Relaxed structures: Fm-3m SrCl2(110) on P42/nmc HfO2(100)

1 cell of SrCl2(110) on 2 of HfO2(100), with [1-10] along [001]; the film is strained by +4.7% and +2.4% in the plane and −3.6% along its normal. The learned potential PET-MAD placed the film on the substrate, for up to three pairs of terminations. DFT then relaxed up to 6 Å on each side of the interface, with the rest of the substrate held and the rest of the film rigid, and the same atoms of each slab alone.

The interface (16 Cl, 22 Hf, 44 O and 8 Sr atoms), relaxed in r2SCAN+rVV10:
90
Lattice="0 5.1523 0 -7.1284 0 0 0 0 50.4" pbc="T T F"
O -5.346 0.911 6.705
O -1.782 0.911 6.705
O -5.348 3.343 6.771
O -1.783 3.343 6.771
Hf -3.565 2.046 7.046
Hf -0.001 2.046 7.046
Hf -5.346 4.676 8.31
Hf -1.782 4.676 8.31
O -7.127 0.693 8.557
O -3.563 0.693 8.557
O -3.565 3.313 8.604
O -0.001 3.313 8.604
O -5.348 4.135 10.371
O -1.784 4.135 10.371
O -5.346 1.568 10.527
O -1.782 1.568 10.527
Hf -7.126 2.522 10.537
Hf -3.562 2.522 10.537
Hf -5.346 0 12.21
Hf -1.782 0 12.21
O -3.564 1.038 12.21
O 0 1.038 12.21
O -3.564 3.615 12.21
O 0 3.615 12.21
O -5.346 1.538 13.992
O -1.782 1.538 13.992
Hf -3.564 2.576 13.992
Hf 0 2.576 13.992
O -5.346 4.114 13.992
O -1.782 4.114 13.992
Hf -5.346 0 15.774
Hf -1.782 0 15.774
O -3.564 1.038 15.774
O 0 1.038 15.774
O -3.564 3.615 15.774
O 0 3.615 15.774
O -5.346 1.538 17.556
O -1.782 1.538 17.556
Hf -3.564 2.576 17.556
Hf 0 2.576 17.556
O -5.346 4.114 17.556
O -1.782 4.114 17.556
Hf -5.346 0 19.338
Hf -1.782 0 19.338
O -3.564 1.038 19.338
O 0 1.038 19.338
O -3.564 3.615 19.338
O 0 3.615 19.338
O -5.346 1.568 21.041
Hf -7.127 2.53 21.039
Hf -3.565 2.53 21.039
O -1.782 1.556 21.064
O -5.347 4.142 21.154
O -1.782 4.124 21.158
O -7.094 3.428 22.929
O -3.599 3.428 22.927
O -7.116 0.819 22.96
O -3.577 0.82 22.961
Hf -5.346 4.814 23.148
Hf -1.783 4.818 23.139
Hf -3.519 2.194 24.526
Hf -0.047 2.192 24.526
O -1.782 1.042 24.748
O -1.783 3.509 24.694
O -5.348 1.042 24.826
O -5.344 3.568 24.809
Sr -5.345 4.83 26.949
Cl -7.079 2.266 27.142
Cl -3.612 2.264 27.143
Cl -3.522 4.839 29.423
Cl -0.041 4.839 29.423
Sr -1.781 2.264 29.471
Cl -7.09 2.264 31.798
Cl -3.602 2.264 31.798
Sr -5.346 4.84 31.798
Sr -1.781 2.264 34.169
Cl -3.526 4.84 34.17
Cl -0.038 4.84 34.169
Cl -7.09 2.264 36.542
Cl -3.602 2.264 36.541
Sr -5.346 4.84 36.541
Sr -1.781 2.264 38.913
Cl -3.526 4.84 38.913
Cl -0.038 4.84 38.912
Cl -7.058 2.264 41.239
Cl -3.636 2.266 41.24
Sr -5.344 4.842 41.394
Sr -1.782 2.27 43.401
Cl -3.455 4.846 43.7
Cl -0.109 4.841 43.692

The strained slab of Fm-3m SrCl2(110) alone (16 Cl and 8 Sr atoms), relaxed in r2SCAN+rVV10:
24
Lattice="0 5.1523 0 -7.1284 0 0 0 0 30.24" pbc="T T F"
Cl -7.019 2.272 6.776
Cl -3.674 2.27 6.784
Sr -5.344 4.851 7.072
Sr -1.778 2.271 9.08
Cl -3.49 4.845 9.235
Cl -0.07 4.846 9.236
Cl -7.089 2.268 11.562
Cl -3.601 2.268 11.561
Sr -5.344 4.844 11.561
Sr -1.78 2.268 13.933
Cl -3.525 4.844 13.933
Cl -0.037 4.844 13.933
Cl -7.089 2.268 16.305
Cl -3.601 2.268 16.304
Sr -5.344 4.844 16.304
Sr -1.78 2.268 18.676
Cl -3.525 4.844 18.677
Cl -0.037 4.844 18.676
Cl -7.056 2.268 21.003
Cl -3.635 2.27 21.003
Sr -5.343 4.846 21.157
Sr -1.781 2.275 23.165
Cl -3.454 4.85 23.464
Cl -0.107 4.845 23.456
